Relaxed point defects in SiC (P63mc)

Each is one defect in a periodic cell, named by the atoms that it adds and removes. Nearby atoms may have rearranged, and its site needn't be the most stable one. Unless it was free, the lattice is the bulk crystal's, which may come from another functional.

Cr in place of one Si atom (C72CrSi71, charge +2, atomic moments summing to 1.6 μB), relaxed in r2SCAN:
144
Lattice="9.237 0 0 4.6185 7.9995 0 0 0 20.1367" pbc="T T T"
Si 4.613 2.66 0.006
Si 7.691 2.66 0.005
Si 10.77 2.659 0.006
Si 6.152 5.326 0.006
Si 9.231 5.326 0.007
Si 12.31 5.327 0.006
Si 7.691 7.992 0.006
Si 10.77 7.993 0.007
Si 13.849 7.992 0.005
C 0.004 0.001 1.891
C 3.083 0.002 1.891
C 6.162 0.002 1.892
C 1.543 2.668 1.891
C 4.623 2.669 1.892
C 7.701 2.668 1.891
C 3.083 5.335 1.892
C 6.161 5.334 1.891
C 9.241 5.335 1.891
Si 3.086 1.781 2.513
Si 6.164 1.781 2.514
Si 9.241 1.78 2.508
Si 4.624 4.448 2.517
Si 7.703 4.449 2.513
Si 10.783 4.448 2.513
Si 6.165 7.113 2.513
Si 9.243 7.114 2.516
Si 12.321 7.114 2.514
C 3.092 1.789 4.403
C 6.169 1.788 4.409
C 9.246 1.785 4.406
C 4.63 4.453 4.404
C 7.707 4.453 4.404
C 10.791 4.453 4.403
C 6.169 7.117 4.404
C 9.249 7.12 4.405
C 12.328 7.118 4.409
Si 1.559 0.897 5.009
Si 4.631 0.899 5.03
Si 7.706 0.896 5.014
Si 3.095 3.568 5.032
Si 6.17 3.569 5.033
Si 9.251 3.571 5.01
Si 4.634 6.231 5.033
Si 7.714 6.234 5.029
Si 10.788 6.232 5.031
C 1.59 0.91 6.911
C 4.633 0.9 6.927
C 7.674 0.882 6.939
C 3.105 3.575 6.929
C 6.176 3.572 6.929
C 9.275 3.591 6.909
C 4.638 6.238 6.929
C 7.718 6.237 6.926
C 10.789 6.234 6.927
Cr 9.241 1.781 7.52
Si 3.109 1.81 7.57
Si 6.148 1.809 7.573
Si 4.637 4.46 7.559
Si 7.695 4.463 7.566
Si 10.813 4.459 7.569
Si 6.171 7.104 7.566
Si 9.251 7.122 7.56
Si 12.333 7.092 7.572
C 3.088 1.786 9.447
C 6.16 1.787 9.448
C 9.226 1.771 9.434
C 4.629 4.453 9.445
C 7.707 4.456 9.443
C 10.785 4.452 9.446
C 6.172 7.116 9.442
C 9.247 7.119 9.443
C 12.322 7.111 9.447
Si 3.089 0.004 10.075
Si 6.161 0.004 10.075
Si 1.559 2.68 10.067
Si 4.621 2.677 10.081
Si 7.681 2.686 10.071
Si 3.087 5.333 10.08
Si 6.163 5.338 10.076
Si 9.244 5.342 10.075
Si 4.626 7.977 10.071
C 0 0 11.956
C 3.079 0 11.958
C 6.157 0 11.958
C 4.617 2.667 11.961
C 7.698 2.667 11.956
C 10.769 2.663 11.952
C 3.078 5.332 11.961
C 6.159 5.333 11.959
C 9.237 5.334 11.958
Si 1.537 0.884 12.583
Si 4.616 0.887 12.586
Si 7.693 0.886 12.582
Si 3.076 3.553 12.584
Si 6.152 3.555 12.585
Si 9.232 3.556 12.584
Si 4.616 6.216 12.585
Si 7.696 6.221 12.586
Si 10.774 6.221 12.586
C 1.531 0.882 14.47
C 4.61 0.881 14.472
C 7.69 0.882 14.469
C 3.068 3.547 14.47
C 6.151 3.548 14.47
C 9.229 3.548 14.47
C 4.61 6.215 14.47
C 7.69 6.215 14.472
C 10.768 6.215 14.472
Si 3.071 1.77 15.105
Si 6.15 1.771 15.104
Si 9.229 1.771 15.105
Si 4.61 4.437 15.102
Si 7.69 4.438 15.105
Si 10.767 4.438 15.106
Si 6.15 7.104 15.105
Si 9.229 7.104 15.106
Si 12.308 7.104 15.104
C 3.064 1.765 16.996
C 6.143 1.765 16.996
C 9.222 1.765 16.996
C 4.603 4.43 16.994
C 7.683 4.431 16.996
C 10.762 4.431 16.997
C 6.143 7.097 16.995
C 9.222 7.097 16.997
C 12.302 7.098 16.995
Si 1.522 0.873 17.628
Si 4.601 0.874 17.628
Si 7.68 0.873 17.627
Si 3.062 3.54 17.628
Si 6.14 3.541 17.627
Si 9.219 3.54 17.628
Si 4.601 6.206 17.627
Si 7.68 6.207 17.628
Si 10.759 6.207 17.628
C 1.534 0.883 19.511
C 4.614 0.883 19.511
C 7.693 0.883 19.511
C 3.074 3.549 19.512
C 6.153 3.55 19.51
C 9.232 3.55 19.511
C 4.614 6.216 19.51
C 7.693 6.216 19.511
C 10.772 6.216 19.511
